Relaxed structures: Zn0.3125Cd0.6875Se/Zn0.5Mg0.5Te on CdSe(001)

Each layer is strained to the substrate's lattice, and an alloy is one quasirandom cell.

Bulk Zn0.3125Cd0.6875Se, strained in its (001) plane (11 Cd, 16 Se and 5 Zn atoms), relaxed in r2SCAN+rVV10:
32
Lattice="8.6479 0 0 0 8.6479 0 0 0 11.5114" pbc="T T T"
Zn 4.327 0.042 0.718
Zn 8.646 0.04 0.72
Cd 4.334 4.283 0.719
Zn 8.644 4.282 0.721
Se 2.163 0.002 1.959
Se 6.487 0.127 2.019
Se 6.6 4.21 2.11
Se 2.05 4.324 2.052
Cd 2.144 2.135 3.507
Zn 6.501 2.148 3.476
Cd 2.145 6.514 3.504
Cd 6.505 6.516 3.479
Se 4.44 2.164 4.861
Se 8.527 2.151 4.894
Se 0.004 6.486 5.034
Se 4.321 6.483 4.998
Cd 0.009 0.045 6.474
Cd 4.31 0.047 6.462
Cd 0.01 4.27 6.486
Cd 4.313 4.275 6.474
Se 6.488 0 7.949
Se 2.153 0.125 8.023
Se 6.482 4.319 7.985
Se 2.164 4.199 8.057
Cd 2.132 6.503 9.447
Zn 2.147 2.144 9.455
Cd 6.515 2.142 9.473
Cd 6.511 6.501 9.465
Se 4.216 2.049 10.806
Se 0.115 2.16 10.897
Se 4.328 6.6 10.933
Se 8.638 6.485 11.027

Bulk Zn0.5Mg0.5Te, strained in its (001) plane (8 Mg, 16 Te and 8 Zn atoms), relaxed in r2SCAN+rVV10:
32
Lattice="8.6479 0 0 0 8.6479 0 0 0 12.9159" pbc="T T T"
Zn 0.054 0.034 0.85
Mg 4.321 0.055 0.854
Mg 0.005 4.319 0.864
Mg 4.267 4.319 0.862
Te 6.589 0.067 2.426
Te 6.467 4.243 2.526
Te 2.101 8.639 2.517
Te 2.138 4.33 2.621
Zn 2.136 2.12 4.074
Zn 6.541 2.115 4.073
Zn 2.116 6.519 4.108
Mg 6.513 6.511 4.091
Te 4.335 2.074 5.539
Te 0.015 2.156 5.653
Te 4.241 6.548 5.654
Te 0.071 6.485 5.755
Zn 0.032 0.031 7.227
Zn 4.297 0.029 7.187
Zn 0.033 4.288 7.229
Mg 4.276 4.268 7.213
Te 6.48 0.006 8.683
Te 2.172 0.075 8.776
Te 6.554 4.322 8.772
Te 2.08 4.234 8.885
Mg 6.514 2.134 10.44
Mg 2.137 6.515 10.446
Mg 6.515 6.518 10.436
Zn 2.121 2.113 10.454
Te 4.245 2.182 12.015
Te 0.073 2.095 12.117
Te 4.33 6.505 12.11
Te 0.003 6.572 12.193

A superlattice of the two layers (15 Cd, 12 Mg, 24 Se, 24 Te and 21 Zn atoms), relaxed in r2SCAN:
96
Lattice="8.6479 0 0 0 8.6479 0 0 0 36.628" pbc="T T T"
Zn 4.342 0.042 0.637
Zn 8.622 0.038 0.642
Cd 4.342 4.288 0.609
Zn 8.62 4.29 0.649
Se 2.162 0.027 1.889
Se 6.479 0.114 1.993
Se 2.051 4.315 1.975
Se 6.585 4.228 2.074
Zn 6.496 2.155 3.444
Cd 2.146 6.52 3.439
Cd 2.144 2.145 3.476
Cd 6.501 6.518 3.477
Se 4.437 2.171 4.843
Se 8.527 2.155 4.873
Se 0.021 6.491 5.012
Se 4.303 6.489 4.979
Cd 0.014 0.05 6.468
Cd 4.309 0.054 6.455
Cd 0.016 4.274 6.476
Cd 4.313 4.282 6.466
Se 6.489 0.006 7.957
Se 2.157 0.133 8.034
Se 6.486 4.326 7.986
Se 2.169 4.208 8.062
Zn 2.158 2.157 9.473
Cd 6.525 2.152 9.491
Cd 2.145 6.508 9.467
Cd 6.52 6.504 9.483
Se 4.226 2.065 10.846
Se 0.129 2.171 10.925
Se 4.339 6.59 10.977
Se 0.003 6.484 11.056
Zn 0.023 0.043 12.261
Zn 4.34 0.044 12.262
Zn 0.024 4.286 12.287
Cd 4.348 4.283 12.314
Se 2.177 0.006 13.524
Se 6.509 0.132 13.561
Se 6.637 4.197 13.701
Se 2.054 4.33 13.664
Cd 6.542 6.536 15.032
Cd 2.136 2.117 15.11
Zn 6.548 2.116 15.072
Cd 2.13 6.542 15.111
Se 4.456 2.164 16.445
Se 8.547 2.062 16.566
Se 4.356 6.487 16.562
Se 8.636 6.576 16.677
Mg 4.348 0.037 17.896
Mg 4.344 4.294 17.913
Mg 8.63 4.292 17.925
Zn 8.639 0.03 18.012
Te 2.117 0.007 19.568
Te 6.537 0.046 19.574
Te 6.485 4.245 19.638
Te 2.162 4.309 19.631
Zn 2.144 2.135 21.147
Zn 2.118 6.499 21.142
Zn 6.528 2.121 21.188
Mg 6.499 6.49 21.208
Te 4.321 2.092 22.655
Te 0.023 2.158 22.741
Te 4.217 6.549 22.744
Te 0.084 6.48 22.827
Zn 0.032 0.026 24.312
Zn 4.286 0.03 24.292
Zn 0.036 4.292 24.322
Mg 4.279 4.29 24.324
Te 6.478 0 25.785
Te 2.16 0.062 25.886
Te 6.556 4.325 25.879
Te 2.079 4.242 25.989
Zn 2.109 2.112 27.548
Mg 6.503 2.131 27.541
Mg 6.515 6.517 27.549
Mg 2.13 6.508 27.569
Te 4.232 2.167 29.121
Te 0.062 2.09 29.22
Te 4.325 6.481 29.222
Te 8.645 6.553 29.314
Zn 0.031 0.03 30.877
Mg 4.276 0.035 30.868
Mg 0.028 4.295 30.904
Mg 4.262 4.292 30.893
Te 6.552 0.07 32.432
Te 6.469 4.233 32.539
Te 2.073 8.64 32.563
Te 2.145 4.34 32.681
Zn 2.112 2.124 34.134
Zn 6.524 2.111 34.098
Mg 6.509 6.509 34.08
Zn 2.101 6.531 34.189
Te 4.33 2.05 35.572
Te 8.628 2.161 35.699
Te 4.277 6.603 35.679
Te 0.008 6.49 35.806
